Relaxed surfaces of BiRb3O3 (P213)

Miller indices refer to the conventional cell with roughly a = 8.8 Å. A slab's termination, or an adsorbate's site, needn't be the most stable one. Unless it was free, the lattice is the bulk crystal's, which may come from another functional.

A (110) slab (8 Bi, 24 O and 24 Rb atoms), relaxed in r2SCAN with the first 22 atoms held:
56
Lattice="8.7828 0 0 0 12.4208 0 0 0 27.9256" pbc="T T F"
Rb 0.357 3.105 11.906
Rb 4.703 9.316 11.969
Rb 4.08 2.664 12.41
Rb 6.376 5.912 12.41
Rb 8.426 8.811 12.41
Bi 2.055 12.222 12.41
Bi 2.337 6.21 12.609
Rb 6.798 0 12.708
O 0.316 5.867 12.805
O 4.075 12.026 12.754
O 1.674 1.303 13.765
O 6.065 8.012 14.16
O 4.707 3.449 15.12
Rb 2.407 9.316 15.217
O 8.467 9.711 15.172
Bi 6.728 3.105 15.316
Rb 4.035 0.504 15.515
Rb 1.985 3.404 15.515
Rb 8.471 6.651 15.515
Bi 6.446 9.515 15.515
Rb 0.312 0 15.956
Rb 4.748 6.21 16.02
O 5.815 1.958 8.277
Rb 2.46 2.989 9.011
Rb 8.262 0.631 9.081
O 8.514 3.45 9.147
Bi 6.649 9.318 9.082
O 4.609 9.566 9.137
Rb 4.17 6.745 9.401
Bi 6.463 3.453 9.454
Rb 2.017 9.933 9.579
Rb 4.778 0.014 9.786
Rb 0.23 6.121 9.787
O 6.671 7.656 10.314
O 7.184 10.715 10.505
O 2.102 0.814 10.617
O 2.741 4.883 11.084
O 6.542 2.298 11.195
O 2.222 7.874 11.37
O 6.614 1.441 16.555
O 2.15 7.017 16.731
O 7.133 4.432 16.841
O 6.493 8.502 17.309
O 2.793 11.021 17.42
O 2.28 1.66 17.611
Rb 4.622 3.195 18.139
Rb 0.386 9.302 18.14
Rb 6.409 11.804 18.346
Rb 8.561 2.571 18.525
Bi 2.072 5.863 18.472
O 4.123 5.866 18.779
Rb 3.87 8.685 18.844
O 0.218 12.171 18.789
Bi 2.258 12.419 18.844
Rb 6.851 6.327 18.914
O 1.424 7.358 19.649

A (100) slab (8 Bi, 24 O and 24 Rb atoms), relaxed in r2SCAN:
56
Lattice="8.7828 0 0 0 8.7828 0 0 0 32.8421" pbc="T T F"
Rb 3.636 0.481 7.534
Rb 5.292 4.635 7.577
O 4.144 6.837 8.33
O 4.618 2.425 9.146
Bi 6.636 2.202 9.59
Bi 2.508 6.682 9.607
O 1.986 8.676 9.649
Rb 1.853 2.63 9.751
O 6.995 4.217 9.767
Rb 6.261 6.865 10.249
O 3.621 6.584 11.317
O 6.562 1.697 11.576
Rb 3.936 0.512 11.742
Rb 4.589 4.057 11.816
Rb 0.316 0.299 12.24
O 2.108 2.752 12.376
Rb 8.328 4.116 12.379
O 8.361 6.704 13.619
Rb 2.379 6.438 13.898
Bi 6.356 6.752 14.101
O 6.038 4.713 14.178
O 2.664 0.411 14.313
Rb 6.306 1.979 14.392
Bi 2.195 2.404 14.409
O 0.176 2.221 14.726
Rb 0.307 8.406 16.045
Rb 8.404 4.733 16.105
O 6.518 7.095 16.12
O 2.126 6.079 16.722
Rb 4.012 8.442 16.737
Rb 4.699 4.768 16.797
O 4.567 2.171 18.116
Bi 6.587 1.987 18.433
Rb 1.915 2.412 18.45
O 7.056 3.98 18.529
Bi 1.964 6.422 18.741
O 1.647 8.461 18.664
Rb 6.771 6.737 18.944
O 3.97 6.47 19.223
Rb 3.937 0.276 20.464
O 6.499 1.639 20.466
Rb 4.708 4.093 20.602
Rb 0.198 0.334 21.026
Rb 8.328 3.879 21.101
O 2.17 2.694 21.266
O 8.013 6.59 21.525
Rb 1.869 6.31 22.594
O 2.604 0.175 23.075
Rb 6.244 1.762 23.091
O 6.377 4.498 23.193
Bi 6.899 6.492 23.235
Bi 2.245 2.19 23.253
O 0.227 1.966 23.696
O 8.536 6.337 24.513
Rb 8.028 3.91 25.308
Rb 0.901 8.54 25.266

A (221) slab (16 Bi, 48 O and 48 Rb atoms), relaxed in r2SCAN with the first 53 atoms held:
112
Lattice="12.4208 0 0 6.2104 18.6312 0 0 0 29.6367" pbc="T T F"
O 17.328 16.652 12.192
O 11.461 7.777 12.403
Rb 12.421 10.519 12.415
Bi 15.526 12.62 12.411
Rb 6.509 2.906 12.482
Bi 9.116 12.288 12.505
Rb 12.421 3.205 12.904
Rb 9.316 5.68 12.928
O 8.921 14.308 12.855
O 7.565 8.172 12.961
O 4.512 7.6 13.123
Rb 3.609 4.839 13.165
Rb 11.98 14.197 13.18
O 4.804 12.135 13.47
O 6.554 5.342 13.762
Rb 6.21 14.638 13.804
Rb 9.316 16.859 13.805
Rb 15.228 16.362 13.946
O 4.409 2.03 14.028
Bi 12.62 7.113 13.969
O 14.171 12.479 13.955
O 10.276 11.82 14.141
Bi 6.21 7.312 14.251
Rb 15.526 9.757 14.436
O 8.972 0.43 14.481
Rb 9.757 9.022 14.644
Rb 18.127 18.295 14.629
O 12.816 8.903 14.966
O 11.117 6.302 15.12
Rb 6.21 0.168 15.342
Bi 9.316 2.269 15.339
O 11.461 16.058 15.33
Bi 2.906 1.937 15.433
Rb 6.509 11.187 15.41
O 2.71 3.957 15.783
Rb 12.421 11.485 15.832
Rb 9.316 13.96 15.855
O 7.565 16.453 15.889
Rb 5.769 3.846 16.108
Rb 16.03 13.12 16.093
O 16.933 15.88 16.051
O 11.014 1.785 16.397
Rb 12.421 4.287 16.732
Rb 3.105 6.509 16.733
O 6.554 13.622 16.69
O 7.961 2.128 16.883
Rb 9.017 6.012 16.873
Bi 12.62 15.393 16.897
O 4.409 10.31 16.956
O 4.065 1.47 17.069
Bi 6.21 15.592 17.179
O 8.972 8.71 17.409
Rb 15.526 18.037 17.364
Rb 9.614 0.75 8.035
O 10.279 3.472 8.307
Rb 8.628 18.477 8.328
Rb 5.645 1.724 8.824
O 2.834 2.353 8.771
Bi 3.13 4.277 9.42
O 17.769 18.062 9.399
Rb 12.428 2.296 9.553
Bi 8.925 3.929 9.743
Rb 12.875 12.981 9.839
O 13.865 18.452 9.78
O 10.703 17.89 9.929
O 8.99 5.981 10.005
Rb 15.623 16.151 9.963
Rb 11.778 5.763 10.118
Rb 9.846 15.092 10.325
O 12.777 15.535 10.519
O 4.783 3.841 10.572
O 1.714 4.325 10.919
Rb 6.296 6.214 10.935
Rb 9.353 8.513 10.934
Bi 6.427 17.41 11.04
Bi 12.451 17.525 10.972
O 10.641 12.419 11.091
O 10.214 3.495 11.315
Rb 14.954 8.047 11.36
O 15.177 10.766 11.519
Rb 3.138 1.449 11.589
Rb 9.758 0.734 11.786
Rb 5.656 10.099 11.881
O 0.418 0.603 11.966
Rb 11.948 8.037 17.723
Rb 9.906 17.13 17.714
O 12.808 17.27 17.739
O 11.098 14.567 17.953
O 5.293 5.769 18.061
Rb 0.569 0.997 18.15
Rb 6.193 8.48 18.212
Bi 9.166 10.625 18.217
Bi 15.278 10.084 18.331
O 14.813 12.063 18.404
O 13.851 5.956 18.807
Rb 6.128 1.248 18.873
Rb 3.204 3.648 18.865
O 10.774 5.593 18.937
Rb 9.788 3.01 19.047
O 10.964 10.257 19.09
Rb 5.597 12.079 19.078
O 12.599 3.194 19.392
Bi 6.631 5.16 19.556
Rb 12.346 12.574 19.592
O 7.835 10.315 19.751
O 4.103 9.766 19.935
Bi 12.447 5.141 20.069
O 5.486 3.664 20.293
Rb 9.325 7.854 20.259
Rb 3.626 6.951 20.467
O 6.409 6.849 20.714
Rb 6.164 9.361 21.6

A (111) slab (12 Bi, 36 O and 36 Rb atoms), relaxed in r2SCAN with the first 39 atoms held:
84
Lattice="12.4208 0 0 6.2104 10.7567 0 0 0 31.5995" pbc="T T F"
Rb 6.21 3.586 12.415
Rb 15.228 5.206 13.021
Rb 9.316 5.723 13.021
Rb 12.719 10.585 13.021
Rb 0 0 13.508
Rb 3.609 1.502 14.204
Rb 9.316 2.375 14.204
Rb 5.706 6.88 14.204
O 11.461 4.536 14.27
O 15.183 7.657 14.27
O 10.619 9.32 14.27
O 6.554 1.823 14.915
O 4.512 4.17 14.915
O 7.565 4.764 14.915
Rb 12.421 7.171 15.028
Bi 12.62 3.471 15.597
Bi 9.116 8.849 15.597
Bi 15.526 9.194 15.597
Bi 6.21 3.586 15.922
O 11.117 2.377 16.483
O 17.224 8.439 16.483
O 8.921 10.697 16.483
Rb 9.757 5.124 16.766
Rb 15.526 5.888 16.766
Rb 11.98 10.502 16.766
O 12.816 4.922 17.044
O 10.276 7.954 17.044
O 14.171 8.638 17.044
Rb 0 0 17.486
Rb 9.017 1.621 18.092
Rb 3.105 2.137 18.092
Rb 6.509 6.999 18.092
Rb 12.421 7.171 18.579
O 5.25 0.951 19.341
Rb 11.917 3.294 19.275
O 8.972 4.072 19.341
O 4.409 5.734 19.341
Rb 16.03 8.673 19.275
Rb 9.316 9.546 19.275
Rb 12.901 2.993 8.15
Rb 8.562 8.844 8.15
Rb 15.799 9.676 8.15
O 2.683 0.559 9.034
O 10.595 2.044 9.034
Rb 9.912 5.005 9.022
Rb 15.551 6.081 9.022
O 5.353 8.153 9.034
Rb 11.799 10.427 9.022
O 12.744 5.344 9.513
O 10.677 7.805 9.513
O 13.842 8.365 9.513
Rb 0 0 10.107
Bi 9.109 1.745 10.446
Bi 3.167 1.996 10.446
Bi 6.355 7.016 10.446
Bi 12.421 7.171 10.435
O 4.807 1.093 11.283
O 9.071 3.617 11.283
O 4.753 6.048 11.283
O 10.274 0.797 11.849
O 1.764 1.46 11.849
Rb 12 3.38 11.781
O 6.593 8.499 11.849
Rb 15.914 8.702 11.781
Rb 9.348 9.431 11.781
O 10.778 0.685 19.877
O 1.415 1.08 19.877
O 6.438 8.992 19.877
Rb 6.21 3.586 20.077
Bi 15.314 5.127 20.632
Bi 9.204 5.688 20.632
Bi 12.744 10.699 20.632
Bi 0 0 20.917
O 11.021 5.09 21.313
O 14.923 6.999 21.313
O 11.318 9.424 21.313
Rb 3.648 1.402 21.837
Rb 9.383 2.459 21.837
Rb 5.6 6.896 21.837
O 6.594 1.433 22.041
O 4.154 4.329 22.041
O 7.883 4.994 22.041
Rb 12.421 7.171 22.494
Rb 6.21 3.586 23.567

A (210) slab (12 Bi, 36 O and 36 Rb atoms), relaxed in r2SCAN with the first 40 atoms held:
84
Lattice="8.7828 0 0 0 19.639 0 0 0 30.2036" pbc="T T F"
O 4.707 7.324 12.434
Bi 6.728 6.937 12.511
Bi 2.055 16.504 12.637
Rb 1.985 7.157 12.795
O 4.075 16.21 12.901
O 2.718 2.073 12.999
O 6.065 11.957 12.967
Rb 6.798 16.599 12.983
O 6.624 4.959 13.074
Rb 0.357 0.159 13.204
Rb 4.08 19.221 13.543
Rb 8.471 10.238 13.822
Rb 4.748 9.66 14.161
O 2.232 4.861 14.291
O 7.109 7.747 14.365
Rb 2.407 12.86 14.381
O 1.674 17.501 14.398
O 8.467 13.249 14.463
Rb 6.376 2.663 14.57
Bi 6.446 12.954 14.727
O 0.316 2.495 14.93
Bi 2.337 2.883 14.853
Rb 4.703 6.031 15.228
O 2.159 10.285 15.32
Rb 8.426 5.413 15.487
Rb 4.035 16.19 15.806
O 6.551 11.318 15.972
Rb 0.312 15.572 16.064
Bi 6.728 18.72 16.439
O 4.707 19.108 16.362
Bi 2.055 8.649 16.565
Rb 1.985 18.94 16.722
O 4.075 8.354 16.829
O 6.065 4.102 16.894
Rb 6.798 8.743 16.911
O 2.718 13.856 16.927
O 6.624 16.742 17.002
Rb 0.357 11.943 17.132
Rb 4.08 11.365 17.471
Rb 8.471 2.382 17.75
Rb 4.362 12.268 7.418
Rb 8.525 10.835 8.121
Bi 6.609 14.643 8.534
O 4.56 14.763 8.629
O 2.186 11.555 8.674
O 6.67 12.615 9.006
Rb 1.962 14.314 9.251
O 5.933 19.612 9.346
Rb 8.318 18.15 9.809
Rb 4.651 17.364 10.097
O 7.08 15.498 10.349
Rb 2.426 0.929 10.417
Bi 2.224 10.827 10.619
O 8.514 1.322 10.659
O 0.223 10.356 10.819
Rb 6.258 10.451 10.799
Bi 6.461 1.149 10.887
Rb 4.732 13.873 11.43
O 2.123 18.109 11.351
O 2.246 12.668 11.498
Rb 8.333 13.2 11.603
Rb 4.213 4.354 11.964
Rb 0.184 3.601 12.145
O 6.555 19.26 12.299
Rb 4.726 1.91 18.029
Rb 2.365 5.216 18.056
O 1.61 9.763 18.177
Rb 6.455 14.328 18.17
O 2.307 16.668 18.218
O 7.121 19.453 18.333
O 8.5 5.252 18.358
Bi 6.48 5.115 18.65
O 0.225 14.503 18.709
Bi 2.272 14.668 18.772
O 2.197 2.665 19.113
Rb 4.574 18.028 19.144
Rb 8.609 17.23 19.329
O 6.544 3.498 19.948
Bi 2.091 1.079 20.455
O 4.131 0.77 20.613
Rb 6.827 0.966 20.781
Rb 0.293 4.291 20.979
Rb 4.248 3.343 21.673
O 1.739 2.282 22.038
